Relaxed point defects in GaAl2N3 (Cmc21)

Each is one defect in a periodic cell, named by the atoms that it adds and removes. Nearby atoms may have rearranged, and its site needn't be the most stable one. Unless it was free, the lattice is the bulk crystal's, which may come from another functional.

C in place of one N atom (Al32CGa16N47, charge +1, atomic moments summing to 1.3 μB), loosely relaxed in r2SCAN+rVV10:
96
Lattice="0 -10.825 0 -9.378 -5.4125 0 0 -5.4125 -10.0976" pbc="T T T"
Al -7.798 -12.636 -10.092
Ga -0.003 -9.907 -10.095
Al -1.58 -7.218 -10.095
N -7.775 -18.076 -8.205
N -6.292 -15.374 -8.209
N -3.101 -15.366 -8.221
N -7.745 -12.687 -8.2
N -1.613 -12.622 -8.222
N -6.275 -9.961 -8.21
N -3.08 -9.937 -8.21
N -1.594 -7.24 -8.197
C -0.009 -4.547 -8.168
N -9.374 -15.293 -8.135
N -4.681 -12.587 -8.14
N -4.684 -7.175 -8.139
Al -6.249 -17.136 -7.569
Al -7.795 -14.453 -7.563
Ga -4.708 -14.442 -7.57
Al -1.672 -14.359 -7.587
Al -6.249 -11.736 -7.565
Al -3.125 -11.704 -7.574
Ga -0.001 -11.736 -7.569
Ga -4.667 -9.027 -7.566
Al -1.565 -9.025 -7.565
Al -3.112 -6.311 -7.569
Ga -9.331 -11.829 -7.509
Al -7.701 -8.99 -7.529
N -6.293 -17.119 -5.68
N -7.768 -14.415 -5.673
N -1.596 -14.411 -5.704
N -6.292 -11.704 -5.676
N -3.081 -11.704 -5.684
N -7.769 -8.998 -5.665
N -1.605 -8.998 -5.677
N -3.08 -6.29 -5.683
N -9.375 -17.188 -5.613
N -4.686 -14.481 -5.616
N -9.37 -11.794 -5.575
N -4.69 -9.068 -5.614
Al -3.117 -4.522 -5.05
Ga -9.377 -15.323 -5.047
Al -6.258 -15.346 -5.044
Al -7.789 -12.647 -5.027
Ga -4.685 -12.619 -5.043
Al -1.57 -12.628 -5.05
Ga -9.377 -9.923 -5.038
Al -6.251 -9.939 -5.033
Al -3.117 -9.932 -5.05
Al -7.804 -7.214 -5.037
Ga -4.687 -7.205 -5.044
Al -1.58 -7.228 -5.039
N -6.292 -15.362 -3.152
N -1.604 -12.656 -3.158
N -3.093 -9.952 -3.162
N -1.61 -7.235 -3.155
N -3.082 -4.53 -3.163
N -7.77 -12.657 -3.142
N -4.689 -12.584 -3.088
N -6.297 -9.95 -3.149
N -0.005 -9.875 -3.085
N -7.775 -7.241 -3.148
N -4.69 -7.17 -3.09
N -0.002 -4.464 -3.089
Al -1.591 -9.008 -2.552
Al -7.803 -14.429 -2.535
Ga -4.688 -14.444 -2.525
Al -6.261 -11.723 -2.519
Al -3.118 -11.723 -2.527
Ga -0.002 -11.738 -2.535
Al -7.807 -9.018 -2.52
Ga -4.694 -9.031 -2.524
Al -6.261 -6.31 -2.521
Al -3.12 -6.303 -2.528
Ga -0.001 -6.327 -2.524
Al -1.575 -3.603 -2.521
N -1.642 -8.969 -0.662
N -7.776 -14.402 -0.631
N -6.295 -11.699 -0.628
N -3.084 -11.698 -0.632
N -4.702 -9.058 -0.567
N -7.782 -8.991 -0.63
N -0.002 -6.356 -0.564
N -6.3 -6.285 -0.629
N -3.096 -6.273 -0.637
N -4.694 -3.646 -0.566
N -1.605 -3.575 -0.629
N -0.002 -0.938 -0.553
Ga -0.041 -9.868 -0.102
Al -7.807 -12.624 -0.007
Ga -4.691 -12.612 -0.002
Al -6.27 -9.925 -0.005
Al -3.135 -9.924 -0.021
Ga -4.692 -7.198 -0.004
Al -1.587 -7.198 -0.021
Al -6.26 -4.517 -0.008
Al -3.119 -4.505 -0.007

C in place of one N atom (Al32CGa16N47, charge +3), loosely relaxed in r2SCAN+rVV10:
96
Lattice="0 -10.825 0 -9.378 -5.4125 0 0 -5.4125 -10.0976" pbc="T T T"
Al -3.103 -15.343 -10.078
Al -7.784 -12.635 -10.088
Ga -4.667 -12.624 -10.096
Al -1.563 -12.623 -10.077
Al -1.57 -7.21 -10.081
N -7.716 -17.922 -8.296
N -6.143 -9.974 -8.298
N -3.019 -15.355 -8.185
N -6.255 -15.311 -8.209
N -1.561 -12.681 -8.182
N -7.776 -12.615 -8.192
N -3.029 -9.945 -8.212
N -4.665 -7.154 -8.155
N -1.572 -7.209 -8.181
N -9.349 -15.27 -8.138
N -4.663 -12.582 -8.138
Al -7.53 -8.864 -8.04
Ga -9.36 -17.124 -7.603
Al -6.208 -17.07 -7.601
Al -7.781 -14.422 -7.567
Ga -4.659 -14.427 -7.566
Al -6.232 -11.718 -7.603
Al -3.095 -11.716 -7.58
Ga -4.601 -9.014 -7.608
Al -1.543 -9.018 -7.568
Al -3.101 -6.3 -7.556
Al -1.618 -14.386 -7.437
Ga -9.366 -11.857 -7.436
N -9.059 -9.679 -7.429
C -8.376 -9.319 -6.277
N -6.298 -17.123 -5.706
N -7.791 -14.419 -5.665
N -6.346 -11.706 -5.711
N -3.107 -11.705 -5.689
N -4.702 -9.06 -5.652
N -1.618 -9.024 -5.669
N -3.109 -6.301 -5.669
N -4.728 -14.483 -5.614
N -1.725 -14.411 -5.591
N -0.033 -11.799 -5.633
N -0.061 -6.446 -5.524
Ga -4.687 -12.635 -5.054
Al -3.125 -9.948 -5.053
Al -7.823 -17.884 -5.045
Al -6.277 -15.334 -5.043
Al -7.829 -12.656 -5.009
Al -1.624 -12.64 -5.02
Al -6.127 -10.024 -5.042
Ga -0.016 -9.897 -5.03
Al -1.64 -7.27 -5.006
Ga -4.695 -7.21 -5.042
Al -3.195 -4.542 -5.001
Ga -0.227 -4.614 -4.904
N -3.107 -9.955 -3.165
N -6.323 -9.932 -3.211
N -7.778 -7.283 -3.211
N -6.296 -15.377 -3.147
N -7.777 -12.652 -3.125
N -1.621 -12.659 -3.141
N -4.696 -12.577 -3.109
N -1.631 -7.254 -3.13
N -4.694 -7.184 -3.099
N -3.099 -4.552 -3.127
N -9.375 -15.301 -3.022
N -0.028 -4.477 -3.03
Ga -0.016 -11.794 -2.559
Al -7.768 -14.417 -2.54
Ga -4.681 -14.436 -2.536
Al -6.255 -11.713 -2.545
Al -3.127 -11.719 -2.515
Al -7.822 -9.035 -2.514
Ga -4.691 -9.027 -2.517
Al -1.619 -9.014 -2.542
Al -6.255 -6.335 -2.54
Al -3.132 -6.317 -2.498
Ga -0.031 -6.35 -2.503
Al -1.607 -3.602 -2.489
N -6.254 -11.658 -0.671
N -6.286 -6.315 -0.658
N -7.725 -14.382 -0.556
N -3.061 -11.686 -0.627
N -4.663 -9.063 -0.569
N -7.758 -8.983 -0.635
N -1.598 -8.986 -0.621
N -9.357 -6.367 -0.565
N -3.073 -6.288 -0.611
N -0.012 -6.343 -0.564
N -4.647 -3.628 -0.593
N -1.589 -3.558 -0.611
Ga -9.363 -15.324 -0.413
Al -7.782 -12.525 -0.078
Al -6.16 -4.556 -0.083
Ga -4.667 -12.597 -0.019
Ga -9.37 -9.888 0
Al -6.237 -9.9 -0.003
Al -3.086 -4.507 -0.006

C in place of one N atom (Al32CGa16N47, atomic moments summing to 0.6 μB), relaxed in r2SCAN+rVV10:
96
Lattice="0 -10.825 0 -9.378 -5.4125 0 0 -5.4125 -10.0976" pbc="T T T"
Ga -4.688 -18.028 -10.095
N -7.768 -18.056 -8.199
N -6.279 -15.368 -8.206
N -3.061 -15.35 -8.206
N -7.744 -12.693 -8.213
N -1.617 -12.609 -8.213
N -6.315 -9.943 -8.198
N -3.095 -9.937 -8.208
N -1.601 -7.255 -8.21
C -0.011 -4.525 -8.175
N -9.375 -15.289 -8.137
N -4.688 -12.579 -8.137
N -4.68 -7.166 -8.136
Al -6.249 -17.129 -7.571
Al -7.793 -14.444 -7.573
Ga -4.685 -14.44 -7.572
Al -1.594 -14.348 -7.551
Ga -9.34 -11.787 -7.564
Al -6.267 -11.727 -7.572
Al -3.127 -11.702 -7.574
Ga 0 -11.731 -7.571
Ga -4.69 -9.025 -7.57
Al -1.573 -9.019 -7.575
Al -3.096 -6.305 -7.576
Al -7.779 -8.972 -7.508
N -6.291 -17.112 -5.68
N -7.768 -14.412 -5.68
N -1.61 -14.397 -5.668
N -6.295 -11.7 -5.678
N -3.086 -11.698 -5.683
N -1.607 -8.997 -5.683
N -3.08 -6.285 -5.683
N -9.377 -17.186 -5.611
N -4.687 -14.477 -5.615
N -9.372 -11.791 -5.595
N -4.691 -9.064 -5.614
N -7.763 -8.987 -5.64
Al -3.118 -9.927 -5.052
Ga 0.001 -9.907 -5.051
Al -1.573 -7.223 -5.05
Ga -0.003 -4.507 -5.053
Al -6.258 -15.34 -5.048
Al -7.799 -12.64 -5.04
Ga -4.688 -12.615 -5.045
Al -1.576 -12.625 -5.041
Al -6.255 -9.932 -5.033
Al -7.8 -7.211 -5.034
Ga -4.685 -7.201 -5.047
Al -3.116 -4.515 -5.045
N -6.295 -15.363 -3.157
N -7.77 -12.66 -3.151
N -1.612 -12.657 -3.158
N -3.09 -9.953 -3.164
N -7.768 -7.244 -3.152
N -1.609 -7.24 -3.162
N -3.089 -4.537 -3.155
N -4.69 -12.586 -3.087
N -6.291 -9.955 -3.146
N -0.003 -9.88 -3.097
N -4.69 -7.172 -3.089
N -0.002 -4.468 -3.089
Al -7.809 -14.434 -2.528
Ga -4.693 -14.448 -2.52
Al -6.264 -11.728 -2.517
Al -3.117 -11.722 -2.524
Ga -0.002 -11.748 -2.536
Al -7.805 -9.021 -2.526
Ga -4.688 -9.034 -2.52
Al -1.581 -9.014 -2.542
Al -6.262 -6.31 -2.521
Al -3.117 -6.31 -2.525
Ga -0.001 -6.332 -2.526
Al -1.576 -3.606 -2.527
N -1.627 -8.981 -0.666
N -7.782 -14.41 -0.641
N -6.296 -11.707 -0.627
N -3.084 -11.699 -0.631
N -4.692 -9.065 -0.561
N -7.773 -9.004 -0.634
N -0.001 -6.363 -0.564
N -6.298 -6.286 -0.629
N -3.092 -6.283 -0.634
N -4.699 -3.653 -0.561
N -1.609 -3.588 -0.634
N -0.002 -0.974 -0.599
Al -7.809 -12.642 0
Al -6.263 -9.932 -0.002
Al -3.111 -9.922 -0.009
Ga -0.033 -9.928 -0.032
Al -7.807 -7.229 -0.008
Ga -4.693 -7.201 0
Al -1.58 -7.218 -0.012
Al -6.278 -4.513 0
Al -3.122 -4.512 -0.004
Ga -0.002 -4.5 -0.001
Al -1.57 -1.813 -0.007

C in place of one N atom (Al32CGa16N47, charge +2, atomic moments summing to 2 μB), loosely relaxed in r2SCAN+rVV10:
96
Lattice="0 -10.825 0 -9.378 -5.4125 0 0 -5.4125 -10.0976" pbc="T T T"
N -7.772 -18.042 -8.213
N -6.296 -15.358 -8.212
N -3.1 -15.369 -8.21
N -7.768 -12.663 -8.209
N -1.603 -12.641 -8.207
N -6.279 -9.952 -8.216
N -3.084 -9.948 -8.212
N -1.622 -7.258 -8.212
C 0 -4.512 -8.155
N -4.688 -12.585 -8.141
N 0 -9.877 -8.138
N -4.693 -7.174 -8.142
Al -6.244 -17.119 -7.566
Al -7.805 -14.45 -7.563
Ga -4.714 -14.435 -7.563
Al -6.254 -11.725 -7.565
Al -3.131 -11.711 -7.566
Ga -0.001 -11.728 -7.56
Ga -4.663 -9.025 -7.563
Al -1.574 -9.042 -7.562
Al -3.127 -6.317 -7.563
Al -1.702 -14.362 -7.525
Al -7.678 -8.939 -7.541
Ga -0.01 -6.463 -7.54
N -6.295 -17.114 -5.681
N -7.774 -14.406 -5.676
N -1.607 -14.407 -5.667
N -6.293 -11.699 -5.682
N -3.084 -11.702 -5.68
N -7.773 -8.994 -5.678
N -1.605 -8.994 -5.676
N -3.087 -6.289 -5.681
N -4.687 -14.478 -5.614
N 0 -11.771 -5.608
N -4.69 -9.065 -5.616
N -0.002 -6.363 -5.613
Al -6.262 -15.341 -5.043
Al -7.789 -12.636 -5.04
Ga -4.688 -12.616 -5.041
Al -1.574 -12.618 -5.035
Al -6.25 -9.936 -5.036
Al -3.118 -9.928 -5.042
Ga -0.001 -9.906 -5.043
Al -7.805 -7.206 -5.037
Ga -4.692 -7.205 -5.039
Al -1.591 -7.225 -5.037
Al -3.13 -4.528 -5.032
Ga 0.001 -4.498 -5.03
N -6.288 -15.361 -3.152
N -7.774 -12.649 -3.155
N -6.293 -9.947 -3.154
N -3.087 -9.95 -3.152
N -7.771 -7.245 -3.15
N -1.604 -7.239 -3.153
N -3.084 -4.537 -3.151
N -9.377 -15.291 -3.077
N -1.607 -12.658 -3.148
N -4.69 -12.585 -3.089
N -9.377 -9.879 -3.09
N -4.688 -7.172 -3.088
Ga 0 -11.75 -2.553
Al -7.795 -14.422 -2.55
Ga -4.686 -14.443 -2.523
Al -6.26 -11.72 -2.526
Al -3.122 -11.723 -2.524
Al -7.802 -9.022 -2.522
Ga -4.691 -9.031 -2.522
Al -1.581 -9.013 -2.545
Al -6.257 -6.311 -2.524
Al -3.118 -6.31 -2.522
Ga 0 -6.326 -2.52
Al -1.574 -3.609 -2.522
N -7.758 -14.398 -0.636
N -6.291 -11.698 -0.634
N -3.085 -11.7 -0.631
N -4.691 -9.06 -0.563
N -7.777 -8.998 -0.631
N -1.611 -8.991 -0.626
N -0.001 -6.359 -0.564
N -6.295 -6.287 -0.631
N -3.086 -6.289 -0.631
N -4.685 -3.648 -0.566
N -1.602 -3.587 -0.632
N 0 -0.961 -0.563
Ga -9.369 -15.324 -0.16
Al -7.802 -12.614 -0.014
Ga -4.692 -12.614 -0.005
Al -6.263 -9.925 -0.011
Al -3.131 -9.934 -0.01
Al -7.79 -7.232 -0.012
Ga -4.688 -7.202 -0.005
Al -1.574 -7.205 -0.008
Al -6.246 -4.52 -0.015
Al -3.115 -4.515 -0.01
Ga -0.001 -4.497 -0.001
Al -1.59 -1.821 -0.014

C in place of one N atom (Al64CGa32N95, charge -1), relaxed in r2SCAN+rVV10:
192
Lattice="-9.378 0 -10.0976 9.378 0 -10.0976 -9.378 -10.825 0" pbc="T T T"
Al -1.564 -1.807 -20.189
N -7.748 -7.219 -18.301
N -3.085 -4.545 -18.303
N -1.618 -1.861 -18.303
C -9.378 -9.887 -18.219
N -4.681 -7.169 -18.233
Al -7.793 -9.012 -17.66
Al -6.254 -6.302 -17.67
Ga -4.682 -3.617 -17.67
Al -1.575 -3.609 -17.671
Al -3.101 -0.892 -17.676
Ga -0.001 -0.892 -17.669
N -6.286 -6.284 -15.775
N -3.081 -6.292 -15.78
N -1.606 -3.592 -15.776
N -3.083 -0.877 -15.776
N 3.083 -0.877 -15.777
N -4.679 -9.069 -15.707
N -11.01 -8.983 -15.748
N -7.746 -8.982 -15.748
N -9.378 -6.365 -15.709
N -4.686 -3.654 -15.709
N 0 -0.975 -15.678
Ga -9.378 -9.911 -15.193
Al -12.499 -9.928 -15.141
Al -6.257 -9.928 -15.141
Al -7.799 -7.219 -15.143
Ga -4.686 -7.207 -15.143
Al -6.26 -4.514 -15.147
Al -3.114 -4.519 -15.146
Ga 0.001 -4.501 -15.144
Ga -4.686 -1.789 -15.146
Al -1.573 -1.815 -15.144
Al 1.573 -1.814 -15.144
N -3.084 -9.953 -13.26
N -1.606 -7.242 -13.261
N -6.294 -4.536 -13.255
N -3.086 -4.539 -13.253
N -7.77 -1.833 -13.264
N -12.467 -9.952 -13.247
N -6.289 -9.952 -13.247
N -9.378 -9.877 -13.201
N -10.984 -7.238 -13.248
N -7.773 -7.238 -13.248
N -4.689 -7.173 -13.185
N -9.378 -4.463 -13.19
N 0 -4.466 -13.184
N -4.691 -1.758 -13.185
N -1.611 -1.836 -13.247
N 1.611 -1.835 -13.247
N 4.69 -1.759 -13.185
Ga -14.072 -9.038 -12.615
Al -10.949 -9.019 -12.633
Al -7.807 -9.019 -12.634
Ga -4.685 -9.038 -12.616
Al -1.574 -9.018 -12.624
Al -12.494 -6.31 -12.621
Ga -9.379 -6.326 -12.619
Al -6.263 -6.31 -12.622
Al -3.114 -6.314 -12.621
Ga -0.001 -6.334 -12.617
Al -7.804 -3.602 -12.624
Ga -4.691 -3.622 -12.619
Al -1.575 -3.608 -12.621
Al 1.575 -3.607 -12.62
Al -6.267 -0.899 -12.62
Al -3.117 -0.9 -12.619
Ga 0 -0.912 -12.636
Al 3.117 -0.9 -12.619
N -1.619 -8.99 -10.756
N -14.065 -9.07 -10.66
N -4.691 -9.07 -10.66
N -10.982 -8.998 -10.735
N -7.773 -8.998 -10.735
N -9.378 -6.363 -10.66
N 0 -6.368 -10.66
N -12.462 -6.291 -10.73
N -6.294 -6.291 -10.73
N -3.085 -6.289 -10.731
N 3.086 -6.289 -10.731
N -4.691 -3.655 -10.661
N 4.691 -3.655 -10.66
N -10.984 -3.588 -10.734
N -7.772 -3.587 -10.734
N -1.605 -3.589 -10.728
N 1.605 -3.588 -10.728
N -9.378 -0.965 -10.693
N 0 -0.953 -10.667
N -6.298 -0.876 -10.73
N -3.086 -0.88 -10.727
N 3.086 -0.88 -10.726
N 6.298 -0.876 -10.73
Al -15.651 -9.923 -10.091
Al -12.492 -9.93 -10.1
Ga -9.378 -9.913 -10.105
Al -6.264 -9.93 -10.099
Al -3.105 -9.923 -10.091
Ga -14.069 -7.206 -10.095
Al -10.952 -7.224 -10.101
Al -7.803 -7.224 -10.102
Ga -4.687 -7.207 -10.094
Al -1.576 -7.236 -10.092
Al 1.577 -7.236 -10.093
Al -12.491 -4.517 -10.097
Ga -9.378 -4.495 -10.096
Al -6.265 -4.517 -10.097
Al -3.118 -4.519 -10.097
Ga 0.001 -4.509 -10.093
Al 3.118 -4.519 -10.098
Al -7.814 -1.807 -10.091
Ga -4.698 -1.788 -10.092
Al -1.575 -1.814 -10.103
Al 1.574 -1.813 -10.102
Ga 4.699 -1.789 -10.091
Ga 0.001 -9.912 -10.045
N -12.45 -9.953 -8.208
N -6.306 -9.952 -8.207
N -15.636 -9.94 -8.2
N -3.12 -9.94 -8.2
N -10.982 -7.248 -8.208
N -7.774 -7.247 -8.208
N -1.629 -7.219 -8.203
N -6.293 -4.545 -8.206
N -3.091 -4.528 -8.206
N 3.091 -4.528 -8.206
N -7.761 -1.86 -8.205
N -1.605 -1.834 -8.209
N 1.605 -1.833 -8.209
N -9.378 -9.88 -8.143
N -4.696 -7.168 -8.135
N -9.378 -4.472 -8.137
N 0 -4.469 -8.135
N -4.692 -1.755 -8.135
N 4.691 -1.755 -8.134
Ga -14.055 -9.036 -7.571
Al -10.949 -9.02 -7.578
Al -7.807 -9.019 -7.577
Ga -4.7 -9.035 -7.57
Al -1.585 -9.012 -7.563
Ga 0.001 -6.351 -7.578
Al -12.49 -6.313 -7.575
Ga -9.378 -6.331 -7.576
Al -6.266 -6.313 -7.575
Al -3.124 -6.301 -7.572
Al -7.803 -3.609 -7.574
Ga -4.696 -3.616 -7.572
Al -1.574 -3.609 -7.577
Al 1.574 -3.609 -7.577
Al -6.278 -0.892 -7.579
Al -3.116 -0.9 -7.578
Ga 0 -0.92 -7.579
Al 3.116 -0.9 -7.578
N -10.981 -8.999 -5.687
N -7.775 -8.998 -5.686
N -6.297 -6.292 -5.682
N -3.092 -6.284 -5.678
N -7.772 -3.592 -5.679
N -1.606 -3.586 -5.684
N 1.607 -3.585 -5.685
N -3.084 -0.879 -5.686
N 3.083 -0.879 -5.686
N -4.699 -9.069 -5.609
N -9.378 -6.367 -5.618
N -4.692 -3.654 -5.612
N 0 -0.954 -5.62
Ga -9.378 -9.914 -5.051
Al -10.951 -7.225 -5.052
Al -7.805 -7.225 -5.051
Ga 0 -4.503 -5.053
Al -1.576 -1.812 -5.053
Al 1.576 -1.812 -5.054
Al -12.489 -9.932 -5.05
Al -6.267 -9.932 -5.049
Ga -4.691 -7.207 -5.045
Al -1.58 -7.219 -5.045
Al -6.264 -4.519 -5.049
Al -3.118 -4.514 -5.049
Ga -4.693 -1.789 -5.049
N -6.294 -9.953 -3.162
N -7.773 -7.241 -3.164
N -6.294 -4.538 -3.156
N -3.086 -4.536 -3.157
N -1.609 -1.833 -3.166
N -9.378 -9.878 -3.102
N -4.689 -7.172 -3.087
Al -7.805 -9.018 -2.527
Al -6.264 -6.313 -2.524
Ga -4.689 -3.622 -2.521
Al -1.574 -3.603 -2.526
Al -3.112 -0.899 -2.523
Ga -0.001 -0.917 -2.526
N -7.759 -8.989 -0.659
